Relaxed structures from a DFT study of an ordered monolayer of the thiol C8H18S (R-SH → RS* + ½ H2, R = octyl) on bare W(110)

They can include metastable forms, forms that only their symmetry keeps from distorting, and reference structures, such as a clean host or a free molecule. Many lattices were held, and may come from another functional. Learned potentials proposed many of the starting structures, and made any amorphous part.

A slab (8 C, 17 H, 1 S and 12 W atoms), relaxed in rev-vdW-DF2 with the first 6 atoms held:
38
Lattice="0.9126 5.1624 0 -3.6504 2.5812 0 0 0 36" pbc="T T F"
W -1.825 1.291 1
W -2.738 3.872 1
W 0 3.872 1
W 0 0 3.235
W -0.913 2.581 3.235
W -1.825 5.162 3.235
W -2.726 3.891 5.475
W 0 3.872 5.488
W -0.926 6.436 5.475
W 0.005 0.028 7.655
W -0.938 2.566 7.658
W -1.834 5.166 7.774
S 0.175 3.753 9.431
H -1.106 2.005 11.322
C 0.188 3.721 11.309
H -0.528 4.508 11.597
H -2.449 6.619 11.609
H -3.065 4.204 11.653
C -0.209 2.364 11.864
C -0.493 2.448 13.369
H -1.287 3.203 13.539
H -0.891 5.889 13.469
H -0.12 0.371 13.876
H 0.402 2.834 13.895
C -0.92 1.126 14.007
C -1.257 1.269 15.492
H -2.065 2.019 15.609
H -1.631 4.694 15.608
H -0.383 1.688 16.027
H 0.045 4.379 16.064
C -0.77 5.124 16.158
C -1.145 5.285 17.632
H -1.962 6.025 17.718
H -2.424 3.52 17.757
H -0.289 5.717 18.183
H -0.748 3.234 18.268
C -1.568 3.971 18.288
H -1.863 4.116 19.338

A slab (8 C, 17 H, 1 S and 12 W atoms), relaxed in rev-vdW-DF2 with the first 6 atoms held:
38
Lattice="0.9126 5.1624 0 -3.6504 2.5812 0 0 0 36" pbc="T T F"
W -1.825 1.291 1
W -2.738 3.872 1
W 0 3.872 1
W 0 0 3.235
W -0.913 2.581 3.235
W -1.825 5.162 3.235
W -2.731 3.877 5.472
W 0.002 3.869 5.492
W -0.907 6.448 5.485
W -0.913 2.555 7.687
W -1.823 5.138 7.678
W -2.725 7.732 7.691
S -0.387 4.224 9.531
H -1.275 6.194 10.596
C -1.008 5.211 11.019
H -1.918 4.71 11.39
H -3.521 3.002 11.522
C 0.103 5.327 12.05
H 0.276 4.347 12.535
H -1.232 2.21 12.595
C -1.091 1.237 13.106
H -2.664 4.136 13.625
H -1.136 6.185 13.619
C 0.027 1.357 14.142
H -3.492 2.965 14.654
H -0.328 3.426 14.667
C -0.224 2.45 15.182
H -1.198 2.269 15.675
H -1.8 5.293 15.75
C -2.779 5.133 16.244
H 0.532 4.632 16.721
H -2.692 4.166 16.777
C 0.626 3.67 17.259
H -0.35 3.505 17.751
H -1.856 1.38 17.859
C -1.929 6.36 18.32
H -1.851 5.43 18.908
H -2.13 7.184 19.022

A slab (8 C, 17 H, 1 S and 12 W atoms), relaxed in rev-vdW-DF2 with the first 6 atoms held:
38
Lattice="0.9126 5.1624 0 -3.6504 2.5812 0 0 0 36" pbc="T T F"
W -1.825 1.291 1
W -2.738 3.872 1
W 0 3.872 1
W 0 0 3.235
W -0.913 2.581 3.235
W -1.825 5.162 3.235
W -2.738 3.866 5.499
W 0.002 3.872 5.494
W -0.914 6.449 5.463
W -3.639 2.578 7.624
W -0.885 2.579 7.718
W -1.826 5.158 7.709
S -1.325 3.948 9.777
H -2.575 7.014 9.957
C 0.193 4.584 10.631
H 0.039 5.667 10.776
H -3.034 5.372 11.757
C 0.436 3.866 11.953
H -2.024 1.784 12.129
H -0.482 3.928 12.568
C -2.037 7.045 12.727
H -3.109 2.972 12.848
H -1.68 5.317 13.987
C -1.84 6.408 14.103
H -0.649 1.719 14.307
H -2.771 6.516 14.692
C -1.585 1.851 14.883
H -1.737 2.946 14.968
H -0.331 5.329 16.202
C -1.408 1.26 16.283
H -2.966 4.343 16.489
H -1.435 6.546 16.855
C -0.253 1.889 17.062
H -0.419 2.981 17.134
H -3.537 2.801 18.421
C -0.084 1.304 18.464
H -2.897 4.356 19.003
H -0.995 1.451 19.067

A slab (16 C, 34 H, 2 S and 28 W atoms), relaxed in rev-vdW-DF2 with the first 14 atoms held:
80
Lattice="4.563 10.3248 0 -3.6504 2.5812 0 0 0 36" pbc="T T F"
W -1.825 1.291 1
W -2.738 3.872 1
W 0 3.872 1
W -0.913 6.453 1
W 1.825 6.453 1
W 0.913 9.034 1
W 3.65 9.034 1
W 0 0 3.235
W -0.913 2.581 3.235
W -1.825 5.162 3.235
W 0.913 5.162 3.235
W 0 7.744 3.235
W 2.738 7.744 3.235
W 1.825 10.325 3.235
W 0.014 3.867 5.443
W -2.736 3.875 5.506
W -0.915 6.447 5.495
W 1.828 6.455 5.488
W 0.91 9.027 5.476
W 3.658 9.04 5.489
W 2.737 11.614 5.495
W -1.836 5.175 7.648
W -3.638 2.575 7.717
W -0.868 2.593 7.698
W 0.913 5.127 7.7
W 0.004 7.729 7.668
W 2.754 7.729 7.696
W 1.821 10.308 7.692
S -2.188 1.587 9.487
S 1.358 6.744 9.516
H -1.477 6.374 10.567
H 0.08 8.335 10.851
C 0.412 7.301 11.054
H 3.422 9.482 11.067
C -2.667 2.078 11.239
H -2.748 3.178 11.211
C -0.739 6.372 11.393
H -0.369 5.333 11.479
H 0.703 10.63 11.516
C 0.618 11.72 11.693
H -1.8 1.794 11.862
H 1.17 7.317 11.852
H 0.317 3.28 12.37
H 1.862 5.257 12.592
C -1.407 6.804 12.702
H 1.842 9.143 13.06
C 1.099 3.314 13.154
C 3.984 9.401 13.177
H -2.177 4.858 13.262
H 2.733 7.66 13.438
H 3.935 10.492 13.36
H -0.647 6.848 13.506
C 2.688 8.746 13.654
H 1.181 11.607 13.784
H -1.447 2.841 14.297
H 0.114 4.814 14.362
C 0.498 3.781 14.481
C -0.616 2.89 15.028
H 0.254 8.685 14.98
H -0.24 1.854 15.133
C 2.396 8.948 15.14
H 1.307 3.849 15.235
H 1.14 7.199 15.35
H 2.352 10.031 15.364
C 1.093 8.282 15.583
H 3.236 8.545 15.739
H -3.115 2.425 16.241
H -1.523 4.41 16.267
C -1.153 3.372 16.377
C -2.264 2.486 16.94
H 2.273 5.568 16.905
H -1.902 1.459 17.113
H -0.317 3.423 17.099
C 0.777 8.463 17.068
H -0.456 6.678 17.299
H 0.711 9.543 17.298
C -0.519 7.765 17.482
H 1.619 8.074 17.67
H -2.646 2.872 17.898
H -0.74 7.912 18.55

A slab (16 C, 34 H, 2 S and 28 W atoms), relaxed in rev-vdW-DF2 with the first 14 atoms held:
80
Lattice="-9.1259 2.5812 0 -0.9126 -5.1624 0 0 0 36" pbc="T T F"
W -2.738 -3.872 1
W -9.126 -1.291 1
W -6.388 -1.291 1
W -3.65 -1.291 1
W -0.913 -1.291 1
W -7.301 1.291 1
W -4.563 1.291 1
W -7.301 -2.581 3.235
W -4.563 -2.581 3.235
W -1.825 -2.581 3.235
W -8.213 0 3.235
W -5.476 0 3.235
W -2.738 0 3.235
W 0 0 3.235
W -2.726 -3.857 5.475
W -9.123 -1.306 5.473
W -6.382 -1.297 5.491
W -3.65 -1.283 5.488
W -0.912 -1.293 5.499
W -7.296 1.285 5.496
W -4.567 1.275 5.479
W -0.939 -5.152 7.686
W -7.282 -2.576 7.7
W -4.562 -2.599 7.684
W -1.791 -2.618 7.652
W -8.196 -0.013 7.697
W -5.461 0 7.692
W -2.704 0.022 7.708
S -4.012 -1.057 9.479
S -7.812 1.57 9.519
H -1.436 -4.055 10.708
H -5.242 1.368 10.821
H -0.57 -1.391 10.926
H -5.809 -1.083 11.038
C -8.775 1.766 11.122
C -4.776 -0.711 11.152
C -0.863 -4.546 11.52
H -9.048 -1.392 11.631
C -4.745 0.743 11.587
H -4.613 -4.059 11.657
H -4.236 -1.367 11.856
H -8.175 1.244 11.888
H -2.537 -2.555 12.565
H -7.139 -2.281 12.64
H -1.7 0.091 12.675
C -1.664 -4.519 12.825
H -6.446 0.375 12.868
C -5.462 0.879 12.937
C -1.974 -3.115 13.339
C -6.592 -2.85 13.417
H -1.029 -2.556 13.487
H -5.617 -2.341 13.54
H -1.113 -5.075 13.61
H -4.901 0.32 13.71
H -3.719 -3.675 14.49
H -3.637 -1.164 14.511
H -8.214 -0.82 14.472
C -2.763 -3.139 14.648
H -7.414 1.83 14.614
C -7.367 -2.794 14.733
C -3.044 -1.758 15.234
C -7.64 -1.379 15.238
H -2.203 -3.739 15.392
H -2.092 -1.208 15.361
H -6.682 -0.837 15.356
H -6.807 -3.353 15.508
H -9.264 0.637 16.319
H -4.738 -2.347 16.441
H -9.353 -1.904 16.446
H -4.647 0.187 16.495
C -3.78 -1.812 16.573
C -8.402 -1.351 16.563
C -8.686 0.064 17.063
C -4.036 -0.431 17.174
H -7.749 0.614 17.248
H -3.188 -2.421 17.282
H -7.823 -1.906 17.325
H -3.091 0.108 17.349
H -9.262 0.056 18.002
H -4.569 -0.498 18.135

A slab (16 C, 34 H, 2 S and 28 W atoms), relaxed in rev-vdW-DF2 with the first 14 atoms held:
80
Lattice="0 7.7436 0 -6.3882 2.5812 0 0 0 36" pbc="T T F"
W -1.825 1.291 1
W -5.476 3.872 1
W -2.738 3.872 1
W 0 3.872 1
W -3.65 6.453 1
W -0.913 6.453 1
W -4.563 9.034 1
W 0 0 3.235
W -3.65 2.581 3.235
W -0.913 2.581 3.235
W -4.563 5.162 3.235
W -1.825 5.162 3.235
W -5.476 7.744 3.235
W -2.738 7.744 3.235
W -1.808 1.285 5.514
W -5.466 3.873 5.476
W -2.746 3.853 5.464
W 0 3.873 5.487
W -3.643 6.473 5.474
W -0.923 6.456 5.486
W -4.58 9.036 5.516
W -4.59 5.192 7.65
W -3.597 2.558 7.715
W -0.935 2.622 7.675
W -1.803 5.124 7.653
W -5.45 7.696 7.684
W -2.804 7.794 7.739
W -6.383 2.589 7.794
S -1.471 6.693 9.431
S -4.88 3.642 9.469
H -2.328 3.358 10.879
H -5.435 8.618 10.885
H -0.122 4.67 11.192
C -1.102 6.593 11.246
H -3.228 1.905 11.311
C -4.415 3.704 11.284
H -4.346 4.785 11.495
C -6.285 8.286 11.515
C -3.112 2.976 11.563
H -0.943 7.636 11.565
H -2.025 6.209 11.716
H -5.265 3.287 11.847
H -3.825 7.752 12.637
H -0.606 2.602 12.684
C -2.677 3.142 13.022
C -5.884 8.317 12.993
H -4.874 6.403 13.097
H -1.643 1.255 13.18
H -2.485 4.213 13.229
C -4.653 7.466 13.314
H -5.682 9.363 13.295
C -1.432 2.325 13.369
H -0.346 5.402 13.618
H -3.504 2.846 13.697
H -5.311 4.476 14.53
H -2.142 7.026 14.463
C -0.983 2.497 14.82
C -4.204 7.612 14.769
H -0.005 0.575 14.994
H -0.75 3.562 15.009
H -3.206 5.699 14.951
H -3.982 8.678 14.972
C -2.984 6.769 15.136
C -6.162 4.221 15.193
H -5.045 7.347 15.439
H -1.826 2.247 15.493
H -0.466 6.345 16.297
H -3.653 3.774 16.368
C -2.541 6.95 16.589
C -5.73 4.377 16.652
H -1.531 5.032 16.849
H -2.326 8.02 16.769
H -4.728 2.451 16.874
H -5.511 5.442 16.853
C -4.514 3.524 17.01
C -1.319 6.109 16.955
H -0.19 1.532 17.312
H -3.383 6.694 17.26
H -0.999 6.286 17.993
H -4.205 3.673 18.056

A slab (8 C, 17 H, 1 S and 16 W atoms), relaxed in rev-vdW-DF2 with the first 8 atoms held:
42
Lattice="-5.4756 0 0 -0.9126 -5.1624 0 0 0 36" pbc="T T F"
W -5.476 -3.872 1
W -2.738 -3.872 1
W -3.65 -1.291 1
W -0.913 -1.291 1
W -4.563 -2.581 3.235
W -1.825 -2.581 3.235
W -2.738 0 3.235
W 0 0 3.235
W -5.476 -3.87 5.484
W -2.737 -3.871 5.504
W -3.634 -1.274 5.476
W -0.916 -1.315 5.471
W -4.514 -2.569 7.704
W -1.867 -2.553 7.728
W -2.7 -0.035 7.681
W -0.011 -0.02 7.671
S -5.836 -3.628 9.41
H -3.578 -4.666 10.937
H -3.94 -0.726 10.887
C -5.565 -3.89 11.236
C -4.523 -4.979 11.426
H -1.075 -4.166 11.646
H -5.255 -2.912 11.641
H -2.71 -2.182 12.528
H -1.391 -1.01 12.599
C -3.357 -0.149 12.898
C -2.351 -1.288 13.078
H -3.909 -4.411 13.433
H -4.312 -0.427 13.385
H -1.461 -3.684 14.216
H -5.619 -2.508 14.286
C -2.113 -1.645 14.546
C -1.111 -2.78 14.754
H -3.078 -1.921 15.016
H -1.762 -0.745 15.089
H -4.787 -0.022 15.934
H -4.375 -4.003 15.999
C -0.883 -3.124 16.227
C -5.357 -4.26 16.43
H -1.851 -3.394 16.69
H -0.534 -2.22 16.759
H -5.208 -4.487 17.496

A slab (8 C, 17 H, 1 S and 16 W atoms), relaxed in rev-vdW-DF2 with the first 8 atoms held:
42
Lattice="5.4756 0 0 -1.8252 5.1624 0 0 0 36" pbc="T T F"
W 0.913 1.291 1
W 3.65 1.291 1
W 0 3.872 1
W 2.738 3.872 1
W 0 0 3.235
W 2.738 0 3.235
W -0.913 2.581 3.235
W 1.825 2.581 3.235
W 0.009 3.864 5.442
W 0.914 1.29 5.509
W 3.648 1.293 5.488
W 2.739 3.871 5.509
W -0.879 2.6 7.701
W 1.788 2.607 7.747
W -1.787 5.137 7.663
W 0.912 5.128 7.696
S 3.257 1.561 9.419
H 3.17 5.084 10.795
C 3.357 1.246 11.254
H 2.525 0.549 11.445
C 4.71 0.638 11.595
H 0.008 1.429 11.59
H 3.166 2.207 11.76
H -0.815 3.931 12.465
H 2.143 4.22 12.863
C 2.869 5.053 12.932
C -1.234 4.501 13.32
H 1.29 0.18 13.491
H 4.321 0.553 13.738
H 0.536 2.507 14.089
H 3.512 2.761 14.375
C -1.269 3.604 14.558
C 0.103 3.054 14.951
H 0.795 3.895 15.152
H 3.779 4.167 15.411
H 1.889 1.033 15.679
H 4.841 1.295 15.972
C 0.067 2.128 16.169
C 1.444 1.571 16.533
H 2.139 2.38 16.81
H -0.352 2.678 17.033
H 1.391 0.867 17.38

A slab (8 C, 17 H, 1 S and 16 W atoms), relaxed in rev-vdW-DF2 with the first 8 atoms held:
42
Lattice="-5.4756 0 0 -0.9126 -5.1624 0 0 0 36" pbc="T T F"
W -5.476 -3.872 1
W -2.738 -3.872 1
W -3.65 -1.291 1
W -0.913 -1.291 1
W -4.563 -2.581 3.235
W -1.825 -2.581 3.235
W -2.738 0 3.235
W 0 0 3.235
W -5.481 -3.87 5.491
W -2.735 -3.874 5.505
W -3.64 -1.285 5.473
W -0.905 -1.313 5.482
W -2.713 -0.027 7.634
W -4.551 -2.564 7.694
W -1.86 -2.571 7.702
W -5.465 -0.004 7.7
S -5.804 -3.633 9.55
H -2.407 -2.166 9.745
C -1.704 -2.712 10.456
H -2.32 -3.501 10.912
H -0.383 -1.086 10.958
H -2.659 -0.17 11.102
C -1.168 -1.696 11.446
C -2.295 -0.787 11.95
H -0.692 -2.227 12.291
H -3.162 -1.402 12.259
H -4.137 -3.432 12.615
H -1.869 -4.497 12.852
C -2.795 -5.047 13.113
C -3.892 -4.056 13.498
H -4.82 -4.612 13.737
H -1.622 -0.509 13.989
H -4.838 -1.53 14.14
H -2.594 -2.602 14.44
C -3.525 -3.154 14.675
C -4.629 -2.156 15.027
H -5.565 -2.709 15.237
H -3.294 -3.776 15.562
H -3.332 -0.726 16.041
C -4.28 -1.261 16.215
H -5.061 -0.505 16.399
H -4.162 -1.852 17.138
